Relaxed point defects in Ti3NbC2 (R-3m)

Each is one defect in a periodic cell, named by the atoms that it adds and removes. Nearby atoms may have rearranged, and its site needn't be the most stable one. Unless it was free, the lattice is the bulk crystal's, which may come from another functional.

O in place of one C atom (C23Nb12OTi36), relaxed in r2SCAN:
72
Lattice="3.0983 -1.7888 9.6994 3.0983 8.9442 -4.8497 -9.295 5.3665 0" pbc="T T T"
Ti 1.562 8.055 -3.7
Ti -3.103 10.732 -3.711
Nb -0.002 3.576 -1.179
Nb -3.099 8.935 -1.182
Ti -4.648 6.249 -1.143
Ti -1.56 6.248 -1.139
Ti 1.553 6.255 -1.137
Ti -6.206 8.948 -1.143
Ti 0.003 8.947 -1.136
Ti -4.66 11.622 -1.144
O 0 0 0
C -4.648 2.683 0
C -1.543 2.669 0.004
C 1.541 2.669 0
C -6.212 5.365 -0.004
C -3.102 5.361 0
C -0.002 5.362 0.003
C 3.096 5.363 0
C -4.65 8.046 -0.003
C -1.552 8.045 0
C 1.548 8.046 0.013
C -3.101 10.73 -0.013
Ti 0.001 1.775 1.149
Ti -7.754 4.477 1.144
Ti -4.649 4.477 1.139
Ti -1.56 4.466 1.143
Ti 1.557 4.466 1.143
Ti -3.104 7.139 1.139
Ti 3.1 7.142 1.144
Ti -4.655 9.839 1.137
Ti -1.548 9.843 1.136
Nb -3.1 1.79 1.184
Nb -6.197 7.153 1.179
Nb -0.008 7.151 1.182
Nb -0.005 0.003 3.674
Ti -4.632 2.674 3.703
Ti -1.55 2.679 3.713
Ti 1.556 2.683 3.713
Ti -6.198 5.38 3.706
Nb -3.091 5.371 3.667
Ti 0.005 5.383 3.71
Nb 3.099 5.369 3.671
Ti 1.551 8.045 3.711
Ti -4.655 8.056 3.707
Ti -1.538 8.056 3.707
Ti -3.1 10.747 3.7
C 1.549 -0.894 4.85
C -3.098 1.789 4.85
C 3.1 1.792 4.85
C -4.647 4.475 4.837
C -1.547 4.477 4.85
C 4.656 4.487 4.85
C -3.096 7.16 4.847
C 0.003 7.161 4.85
C -1.556 9.852 4.845
C 0.002 1.791 4.863
C 1.552 4.476 4.853
C 3.114 7.157 4.854
Ti -1.565 0.904 5.996
Ti 1.562 0.9 5.994
Nb -6.192 3.575 6.025
Ti -3.101 3.575 5.986
Nb 0 3.587 6.032
Ti 3.108 3.574 5.993
Ti -4.651 6.267 5.987
Ti -1.538 6.274 5.989
Ti 1.549 6.273 5.993
Nb -3.096 8.946 6.029
Nb -3.096 1.788 8.515
Ti 1.557 -0.899 8.556
Ti 0.005 1.79 8.561
Ti -4.66 4.466 8.55

Se in place of one C atom (C23Nb12SeTi36), relaxed in r2SCAN:
72
Lattice="3.0983 -1.7888 9.6994 3.0983 8.9442 -4.8497 -9.295 5.3665 0" pbc="T T T"
Ti -3.092 10.693 -3.707
Ti 1.324 7.922 -3.609
Nb 0.016 3.624 -1.2
Ti -1.535 6.286 -1.15
Nb -3.089 8.965 -1.177
Ti -4.603 6.273 -1.136
Ti 1.568 6.269 -1.136
Ti -6.171 8.989 -1.137
Ti 0.002 8.967 -1.136
Ti -4.645 11.63 -1.123
Se 0.005 0.001 0.014
C -4.643 2.685 -0.001
C -1.563 2.729 -0.007
C -6.146 5.376 0.007
C -3.075 5.401 -0.002
C 0.008 5.396 0
C 3.115 5.39 0.004
C -7.715 8.096 0.003
C -4.623 8.069 0.002
C -1.539 8.065 -0.001
C 1.561 8.065 0
C -3.089 10.749 0.004
Ti -4.605 4.492 1.143
Ti -1.559 4.514 1.135
Ti 1.578 4.514 1.142
Ti -3.079 7.175 1.149
Ti 3.101 7.158 1.129
Ti -4.645 9.856 1.141
Ti -1.527 9.85 1.136
Nb -3.122 1.807 1.194
Ti 0.001 2.054 1.241
Ti -7.52 4.345 1.248
Nb -6.158 7.188 1.204
Nb 0.014 7.173 1.178
Nb 0.004 0.002 3.649
Ti -3.094 10.48 3.616
Ti -4.649 2.688 3.71
Ti -1.564 2.676 3.714
Ti 1.555 2.668 3.714
Ti -0.012 5.348 3.699
Nb 3.069 5.336 3.65
Ti -6.194 5.368 3.726
Nb -3.109 5.354 3.673
Ti -4.67 8.011 3.713
Ti -1.534 8.011 3.713
Ti 1.516 8.033 3.704
C -3.096 1.792 4.848
C -1.554 4.462 4.849
C 1.531 4.456 4.85
C -0.015 7.124 4.847
C 3.054 7.15 4.844
C 1.552 -0.892 4.853
C -0.003 1.777 4.851
C 3.09 1.77 4.854
C -4.654 4.462 4.854
C -3.1 7.13 4.851
C -4.669 9.794 4.852
C -1.528 9.795 4.854
Ti -1.546 0.897 5.991
Ti 1.551 0.897 5.979
Ti 3.079 3.539 5.992
Ti -3.094 3.559 5.987
Nb -0.005 3.563 6.028
Ti -1.553 6.241 5.998
Ti -4.658 6.256 5.991
Ti 1.51 6.254 5.985
Nb -6.194 3.58 6.056
Nb -3.104 8.901 6.053
Ti 1.341 -0.772 8.457
Nb -3.067 1.775 8.504
Ti -4.422 4.601 8.467
Ti 0.001 1.832 8.554

H in place of one C atom (C23HNb12Ti36), relaxed in r2SCAN:
72
Lattice="3.0983 -1.7888 9.6994 3.0983 8.9442 -4.8497 -9.295 5.3665 0" pbc="T T T"
Ti 1.569 8.063 -3.704
Ti -3.098 10.764 -3.717
Nb 0.009 3.573 -1.178
Ti -4.65 6.237 -1.175
Nb -3.099 8.944 -1.178
Nb 3.1 8.94 -1.173
Ti -1.561 6.251 -1.143
Ti 1.564 6.251 -1.139
Ti -6.192 8.916 -1.131
Ti 0.003 8.952 -1.138
Ti -4.653 11.616 -1.137
C -4.648 2.694 0.005
C -1.546 2.685 0.001
C -9.287 5.371 0.004
H -6.194 5.369 0.001
C -3.098 5.366 -0.001
C 0.003 5.358 0
C -7.738 8.043 0
C -4.646 8.044 -0.003
C -1.552 8.045 0.005
C 1.55 8.044 0.007
C -6.192 10.719 -0.005
C -3.096 10.726 0.005
Ti 0.025 1.769 1.133
Ti -1.558 4.479 1.14
Ti 1.566 4.461 1.14
Ti -3.118 7.132 1.13
Ti 3.101 7.137 1.146
Ti -4.652 9.83 1.143
Ti -1.537 9.837 1.148
Ti 1.541 9.84 1.149
Nb -3.1 1.797 1.181
Ti -7.737 4.497 1.179
Ti -4.651 4.501 1.174
Nb -6.191 7.132 1.225
Nb 0.001 7.147 1.177
Ti -4.626 2.678 3.718
Ti -1.558 2.68 3.718
Ti 1.563 2.686 3.704
Ti -6.196 5.367 3.673
Nb -3.095 5.365 3.672
Ti 0.005 5.388 3.706
Nb 3.105 5.379 3.675
Ti -4.653 8.055 3.704
Ti -1.538 8.062 3.709
Ti 1.54 8.065 3.712
Ti -3.072 10.761 3.721
C -7.743 4.471 4.848
C 1.556 4.482 4.847
C -6.194 7.157 4.836
C -3.094 7.166 4.847
C -4.638 9.847 4.847
C -3.094 1.791 4.866
C 0.004 1.791 4.852
C -4.644 4.474 4.85
C -1.545 4.477 4.854
C 0.003 7.173 4.856
C 3.102 7.168 4.853
C -1.543 9.849 4.852
Ti 1.566 0.902 5.985
Nb -6.193 3.582 6.03
Ti -3.093 3.582 6.029
Nb 0.006 3.587 6.027
Ti 3.103 3.574 5.991
Ti -4.662 6.27 5.984
Ti -1.536 6.276 5.989
Ti 1.541 6.275 5.992
Nb -3.09 8.949 6.029
Nb -3.095 1.817 8.477
Ti -4.639 4.448 8.527
Ti 1.565 -0.899 8.562
Ti -0.018 1.811 8.57

As in place of one C atom (AsC23Nb12Ti36), relaxed in r2SCAN:
72
Lattice="3.0983 -1.7888 9.6994 3.0983 8.9442 -4.8497 -9.295 5.3665 0" pbc="T T T"
Ti -3.088 10.689 -3.703
Ti 1.322 7.922 -3.617
Nb 0.016 3.621 -1.201
Ti -1.536 6.287 -1.151
Nb -3.089 8.968 -1.173
Ti -4.601 6.276 -1.135
Ti 1.568 6.266 -1.14
Ti -6.167 8.991 -1.137
Ti -0.003 8.969 -1.139
Ti -4.637 11.629 -1.118
As 0.004 0.002 0.014
C -4.643 2.685 0
C -1.566 2.735 -0.009
C -6.14 5.375 0.009
C -3.075 5.403 -0.002
C 0.009 5.396 -0.003
C -7.713 8.102 0.002
C -4.623 8.07 0.005
C -1.539 8.065 0
C 1.563 8.066 -0.016
C -6.179 10.758 0.003
C -3.088 10.75 0.018
Ti -4.6 4.491 1.146
Ti -1.558 4.519 1.135
Ti 1.578 4.52 1.141
Ti 3.098 7.163 1.122
Ti -1.522 9.847 1.141
Ti -4.648 9.855 1.145
Nb -3.119 1.805 1.191
Ti 0.001 2.055 1.233
Ti -7.522 4.347 1.246
Nb -6.164 7.187 1.203
Ti -3.078 7.175 1.15
Nb 0.019 7.174 1.174
Nb 0.008 -0.001 3.624
Nb 3.072 5.337 3.649
Ti -3.093 10.479 3.624
Ti -4.653 2.69 3.719
Ti -1.569 2.679 3.71
Ti 1.558 2.67 3.709
Ti -0.013 5.348 3.699
Ti -6.19 5.363 3.732
Nb -3.111 5.353 3.677
Ti -4.67 8.006 3.713
Ti -1.536 8.008 3.715
Ti 1.511 8.035 3.702
C -3.096 1.791 4.849
C -0.004 1.775 4.834
C -1.554 4.461 4.85
C 1.531 4.456 4.847
C -0.017 7.123 4.848
C 3.049 7.15 4.841
C 1.552 -0.892 4.852
C -4.654 4.46 4.868
C -6.207 7.133 4.852
C -3.1 7.13 4.856
C -4.673 9.79 4.852
C -1.525 9.791 4.86
Ti -1.539 0.893 5.982
Ti 1.545 0.897 5.972
Ti 3.075 3.535 5.991
Ti -3.089 3.556 5.991
Nb -0.004 3.558 6.024
Ti -1.553 6.239 6
Ti -4.659 6.259 5.994
Ti 1.507 6.251 5.984
Nb -6.197 3.582 6.078
Nb -3.106 8.906 6.053
Ti 1.341 -0.77 8.46
Nb -3.07 1.776 8.509
Ti -4.421 4.6 8.474
Ti -0.003 1.835 8.552

N in place of one C atom (C23NNb12Ti36), relaxed in r2SCAN:
72
Lattice="3.0983 -1.7888 9.6994 3.0983 8.9442 -4.8497 -9.295 5.3665 0" pbc="T T T"
Ti 1.579 8.066 -3.715
Ti -3.101 10.73 -3.71
Nb -0.002 3.575 -1.178
Nb -3.098 8.939 -1.182
Ti -4.645 6.251 -1.142
Ti -1.559 6.25 -1.139
Ti 1.555 6.255 -1.138
Ti -6.203 8.949 -1.142
Ti 0.002 8.95 -1.139
Ti -4.659 11.622 -1.144
N 0 0 0
C -4.648 2.683 0
C -1.545 2.673 0.003
C 1.543 2.673 0
C -6.208 5.365 -0.003
C -3.101 5.362 0
C -0.001 5.363 0.003
C 3.097 5.364 0
C -4.65 8.047 -0.003
C -1.551 8.047 0
C 1.548 8.047 0.008
C -3.1 10.731 -0.008
Ti 0.001 1.755 1.134
Ti -7.773 4.488 1.131
Ti -4.646 4.477 1.14
Ti -1.56 4.469 1.142
Ti 1.557 4.469 1.142
Ti -3.102 7.141 1.139
Ti 3.099 7.143 1.144
Ti -4.656 9.84 1.138
Ti -1.545 9.843 1.139
Nb -3.099 1.789 1.181
Nb -6.198 7.153 1.178
Nb -0.005 7.153 1.182
Nb -0.002 0.001 3.678
Ti -4.634 2.676 3.705
Ti -1.553 2.678 3.711
Ti 1.557 2.682 3.712
Ti -6.198 5.379 3.706
Nb -3.094 5.369 3.668
Ti 0.004 5.381 3.711
Nb 3.099 5.369 3.672
Ti 1.548 8.045 3.71
Ti -4.655 8.053 3.707
Ti -1.539 8.053 3.707
Ti -3.099 10.767 3.715
C 1.549 -0.894 4.85
C -3.098 1.789 4.85
C 3.1 1.792 4.85
C -4.647 4.475 4.842
C -1.548 4.475 4.85
C 4.653 4.482 4.85
C -3.097 7.159 4.846
C 0.003 7.16 4.85
C -1.554 9.848 4.847
C 0.002 1.791 4.857
C 1.552 4.475 4.853
C 3.109 7.156 4.853
Ti -1.562 0.902 5.995
Ti 1.561 0.9 5.994
Nb -6.195 3.576 6.021
Ti -3.101 3.572 5.988
Nb 0 3.583 6.031
Ti 3.105 3.573 5.992
Ti -4.653 6.267 5.988
Ti -1.539 6.272 5.989
Ti 1.546 6.271 5.992
Nb -3.097 8.946 6.027
Nb -3.097 1.788 8.518
Ti 1.577 -0.91 8.569
Ti 0.003 1.792 8.56
Ti -4.677 4.456 8.565

B in place of one C atom (BC23Nb12Ti36), relaxed in r2SCAN:
72
Lattice="3.0983 -1.7888 9.6994 3.0983 8.9442 -4.8497 -9.295 5.3665 0" pbc="T T T"
Ti 1.547 8.051 -3.711
Ti -3.1 10.726 -3.707
Nb 0.002 10.728 -3.669
Ti -4.7 13.401 -3.688
Nb -0.002 3.583 -1.181
Ti -4.595 6.276 -1.162
Nb -3.092 8.947 -1.177
Ti -1.547 6.259 -1.139
Ti 1.561 6.26 -1.145
Ti -6.195 8.951 -1.142
Ti 0.001 8.96 -1.139
Ti -4.654 11.618 -1.145
C -1.549 2.683 0
C 1.546 2.692 0.001
B -6.197 5.366 0
C -3.083 5.367 0.004
C 0.005 5.371 0.001
C -4.643 8.058 0.004
C -1.544 8.051 0.002
C 1.551 8.051 -0.003
C -6.195 10.736 -0.004
C -3.096 10.734 0
Ti -0.003 1.778 1.139
Ti -1.547 4.477 1.144
Ti 1.559 4.487 1.14
Ti -3.096 7.147 1.144
Ti 3.103 7.148 1.136
Ti -1.543 9.841 1.144
Ti -4.654 9.852 1.139
Ti -4.597 4.457 1.167
Nb -6.198 7.19 1.196
Nb 0.005 7.161 1.181
Nb -0.005 0.004 3.668
Ti -4.632 2.675 3.716
Ti -1.565 2.682 3.716
Ti 1.55 2.682 3.707
Ti -6.193 5.373 3.687
Nb -3.093 5.363 3.678
Ti -0.005 5.374 3.713
Nb 3.093 5.361 3.669
Ti -4.654 8.047 3.706
Ti -1.543 8.036 3.71
Ti 1.539 8.035 3.71
Ti 4.645 8.044 3.706
Ti -3.101 10.742 3.706
Nb 0.002 10.698 3.654
C 0 1.789 4.85
C -7.745 4.475 4.836
C -4.648 4.472 4.85
C 4.643 4.47 4.848
C -6.199 7.153 4.835
C -3.101 7.154 4.85
C 3.094 7.151 4.849
C 6.181 7.154 4.846
C -1.554 9.83 4.845
C 1.553 9.83 4.849
C -3.096 1.791 4.864
C -1.55 4.469 4.863
C 1.548 4.471 4.852
C -0.002 7.153 4.854
Ti -1.55 0.895 5.992
Ti 1.565 0.896 5.984
Nb -6.202 3.581 6.021
Ti -3.102 3.571 6.012
Nb 0.005 3.573 6.031
Ti 3.098 3.562 5.989
Ti -4.663 6.269 5.984
Ti -1.543 6.27 5.994
Ti 1.537 6.262 5.994
Nb -3.105 8.942 6.027
Ti -4.698 4.487 8.533
Ti 0.003 1.799 8.56
